Relaxed structures: P63/mmc Na3Sb(0001) on P-3m1 La2O3(0001)

4 cells of Na3Sb(0001) on 7 of La2O3(0001), with [2-1-10] along [5-4-10]; the film is strained by −2.0% and −2.0% in the plane and +0.6% along its normal. The learned potential PET-MAD placed the film on the substrate, for up to three pairs of terminations. DFT then relaxed up to 6 Å on each side of the interface, with the rest of the substrate held and the rest of the film rigid, and the same atoms of each slab alone.

The interface (42 La, 60 Na, 63 O and 20 Sb atoms), relaxed in r2SCAN+rVV10:
185
Lattice="-1.9621 10.1951 0 -7.8482 -6.7967 0 0 0 53.76" pbc="T T F"
O -7.849 -4.535 6.739
O -5.888 -1.136 6.739
O -1.963 -1.136 6.739
O -7.849 2.262 6.739
O -3.925 2.262 6.739
O -5.887 5.66 6.739
O -1.963 5.66 6.739
La -7.851 -2.271 7.367
La -3.927 -2.271 7.367
La -5.889 1.127 7.367
La -1.965 1.127 7.367
La -7.851 4.525 7.367
La -3.927 4.525 7.367
La -1.965 7.924 7.367
O -7.846 -6.79 8.902
O -5.883 -3.392 8.902
O -7.846 0.007 8.902
O -3.921 0.007 8.902
O -5.883 3.405 8.902
O -1.959 3.405 8.902
O -3.921 6.803 8.902
La -7.851 -4.533 10.396
La -5.889 -1.135 10.396
La -1.965 -1.135 10.396
La -7.851 2.263 10.396
La -3.927 2.263 10.396
La -5.889 5.662 10.396
La -1.965 5.662 10.396
O -7.846 -2.265 11.07
O -3.922 -2.265 11.07
O -5.884 1.134 11.07
O -1.96 1.134 11.07
O -7.846 4.532 11.07
O -3.922 4.532 11.07
O -1.96 7.93 11.07
O -7.848 -4.531 12.836
O -5.886 -1.133 12.836
O -1.962 -1.133 12.836
O -7.848 2.266 12.836
O -3.924 2.266 12.836
O -5.886 5.664 12.836
O -1.962 5.664 12.836
La -7.848 -2.266 13.494
La -3.924 -2.266 13.494
La -5.886 1.133 13.494
La -1.962 1.133 13.494
La -7.848 4.531 13.494
La -3.924 4.531 13.494
La -1.962 7.929 13.494
O -5.886 -3.398 14.984
O -7.848 0 14.984
O -3.924 0 14.984
O 0 0 14.984
O -5.886 3.398 14.984
O -1.962 3.398 14.984
O -3.924 6.797 14.984
La -7.848 -4.531 16.475
La -5.886 -1.133 16.475
La -1.962 -1.133 16.475
La -7.848 2.266 16.475
La -3.924 2.266 16.475
La -5.886 5.664 16.475
La -1.962 5.664 16.475
O -7.848 -2.266 17.133
O -3.924 -2.266 17.133
O -5.886 1.133 17.133
O -1.962 1.133 17.133
O -7.848 4.531 17.133
O -3.924 4.531 17.133
O -1.962 7.929 17.133
O -5.897 -1.123 18.837
O -1.965 -1.148 18.837
O -3.909 2.271 18.837
O -7.819 -4.521 18.994
O -7.871 2.285 18.993
O -5.892 5.635 18.993
O -1.961 5.664 19.199
La -7.745 -2.26 19.597
La -3.94 -2.212 19.596
La -5.832 1.119 19.598
La -2.001 1.093 19.596
La -3.971 4.44 19.596
La -7.848 4.53 19.615
La -2.018 8.015 19.596
O -5.786 -3.016 21.087
O -0.379 -0.105 21.087
O -3.926 0.006 21.069
O -5.606 3.124 21.085
O -7.618 0.047 21.179
O -2.034 3.177 21.178
O -4.077 6.97 21.178
O -7.848 4.532 22.085
La -1.961 5.661 22.302
La -7.962 -4.689 22.554
La -7.656 2.247 22.557
La -5.965 5.84 22.555
La -1.925 -1.236 22.718
La -5.99 -1.111 22.718
La -3.854 2.343 22.712
O -8.011 -2.367 23.119
O -3.928 4.721 23.118
O -1.791 7.835 23.119
O -4.059 -2.191 23.492
O -1.955 0.973 23.494
O -5.752 1.218 23.492
Na -3.908 0.004 25.219
Na -8.305 -2.784 25.312
Na -9.126 0.963 25.31
Na -4.128 5.187 25.311
Sb -7.836 4.532 25.619
Na -4.771 -2.81 25.853
Na -1.045 0.656 25.857
Na -5.921 2.147 25.855
Sb -6.831 -0.621 26.788
Sb -2.989 2.833 26.793
Sb -3.88 7.974 26.789
Na -1.95 5.66 27.772
Na -7.639 -3.587 28.125
Na -8.747 1.953 28.119
Na -5.149 5.017 28.126
Na -3.909 -0.007 28.234
Na -6.799 -0.566 29.842
Na -2.95 2.775 29.844
Na -3.944 7.964 29.843
Na -7.836 4.524 29.967
Sb -7.835 -3.408 31.396
Na -4.893 -2.841 31.397
Sb -3.911 -0.009 31.396
Na -0.969 0.558 31.397
Sb -8.816 1.69 31.396
Na -5.874 2.257 31.397
Sb -4.892 5.088 31.396
Na -1.95 5.655 31.397
Na -6.855 -0.575 32.971
Na -2.931 2.823 32.971
Na -7.836 4.523 32.971
Na -3.912 7.921 32.971
Na -7.837 -3.407 34.562
Na -3.913 -0.008 34.562
Na -8.818 1.691 34.562
Na -4.894 5.089 34.562
Na -4.894 -2.84 36.136
Sb -6.856 -0.574 36.136
Na -0.97 0.558 36.136
Na -5.875 2.258 36.136
Sb -2.931 2.824 36.136
Sb -7.837 4.524 36.136
Na -1.951 5.656 36.136
Sb -3.912 7.922 36.136
Na -7.837 -3.407 37.711
Na -3.912 -0.008 37.711
Na -8.818 1.691 37.711
Na -4.894 5.089 37.711
Na -6.855 -0.575 39.302
Na -2.931 2.824 39.302
Na -7.836 4.523 39.302
Na -3.912 7.921 39.302
Sb -7.835 -3.408 40.877
Na -4.893 -2.841 40.877
Sb -3.911 -0.009 40.877
Na -0.969 0.558 40.877
Sb -8.816 1.69 40.877
Na -5.874 2.257 40.877
Sb -4.892 5.088 40.877
Na -1.95 5.655 40.877
Na -6.855 -0.575 42.452
Na -2.931 2.823 42.452
Na -7.836 4.523 42.452
Na -3.912 7.921 42.452
Na -7.836 -3.406 43.986
Na -3.912 -0.008 43.986
Na -8.818 1.692 43.986
Na -4.893 5.09 43.986
Na -4.897 -2.835 45.462
Na -0.973 0.564 45.462
Na -5.878 2.263 45.462
Na -1.954 5.661 45.462
Sb -6.86 -0.57 45.632
Sb -2.936 2.829 45.632
Sb -7.841 4.528 45.632
Sb -3.917 7.926 45.632
Na -7.838 -3.401 47.046
Na -3.914 -0.002 47.046
Na -8.819 1.697 47.046
Na -4.895 5.095 47.046

The strained slab of P63/mmc Na3Sb(0001) alone (60 Na and 20 Sb atoms), relaxed in r2SCAN+rVV10:
80
Lattice="-1.9621 10.1951 0 -7.8482 -6.7967 0 0 0 35.84" pbc="T T F"
Na -7.836 -3.404 7.011
Na -3.911 -0.005 7.011
Na -8.817 1.694 7.011
Na -4.892 5.092 7.011
Sb -6.856 -0.572 8.424
Sb -2.932 2.826 8.424
Sb -7.837 4.526 8.424
Sb -3.913 7.924 8.424
Na -4.893 -2.838 8.593
Na -0.969 0.561 8.593
Na -5.874 2.26 8.593
Na -1.95 5.658 8.593
Na -7.831 -3.408 10.07
Na -3.907 -0.01 10.07
Na -8.812 1.69 10.07
Na -4.888 5.088 10.07
Na -6.85 -0.577 11.605
Na -2.926 2.822 11.605
Na -7.831 4.521 11.605
Na -3.907 7.919 11.605
Sb -7.832 -3.41 13.18
Na -4.889 -2.843 13.18
Sb -3.908 -0.012 13.18
Na -0.965 0.555 13.18
Sb -8.813 1.688 13.18
Na -5.87 2.255 13.18
Sb -4.889 5.086 13.18
Na -1.946 5.653 13.18
Na -6.852 -0.577 14.755
Na -2.928 2.821 14.755
Na -7.833 4.52 14.755
Na -3.909 7.919 14.755
Na -7.834 -3.409 16.345
Na -3.909 -0.011 16.345
Na -8.815 1.688 16.345
Na -4.891 5.087 16.345
Na -4.89 -2.842 17.919
Sb -6.852 -0.576 17.92
Na -0.966 0.556 17.919
Na -5.871 2.255 17.919
Sb -2.928 2.822 17.92
Sb -7.833 4.521 17.92
Na -1.947 5.654 17.919
Sb -3.909 7.919 17.92
Na -7.833 -3.409 19.494
Na -3.909 -0.011 19.494
Na -8.814 1.689 19.494
Na -4.89 5.087 19.494
Na -6.851 -0.577 21.086
Na -2.927 2.821 21.086
Na -7.832 4.52 21.086
Na -3.908 7.919 21.086
Sb -7.832 -3.41 22.66
Na -4.889 -2.843 22.661
Sb -3.908 -0.012 22.66
Na -0.965 0.555 22.661
Sb -8.813 1.688 22.66
Na -5.87 2.255 22.661
Sb -4.889 5.086 22.66
Na -1.946 5.653 22.661
Na -6.852 -0.577 24.235
Na -2.928 2.821 24.235
Na -7.833 4.52 24.235
Na -3.909 7.919 24.235
Na -7.833 -3.408 25.769
Na -3.909 -0.01 25.769
Na -8.814 1.689 25.769
Na -4.89 5.087 25.769
Na -4.894 -2.837 27.246
Na -0.97 0.561 27.246
Na -5.875 2.26 27.246
Na -1.951 5.659 27.246
Sb -6.857 -0.572 27.415
Sb -2.933 2.826 27.415
Sb -7.838 4.525 27.415
Sb -3.914 7.924 27.415
Na -7.835 -3.403 28.829
Na -3.911 -0.005 28.829
Na -8.816 1.695 28.829
Na -4.892 5.093 28.829
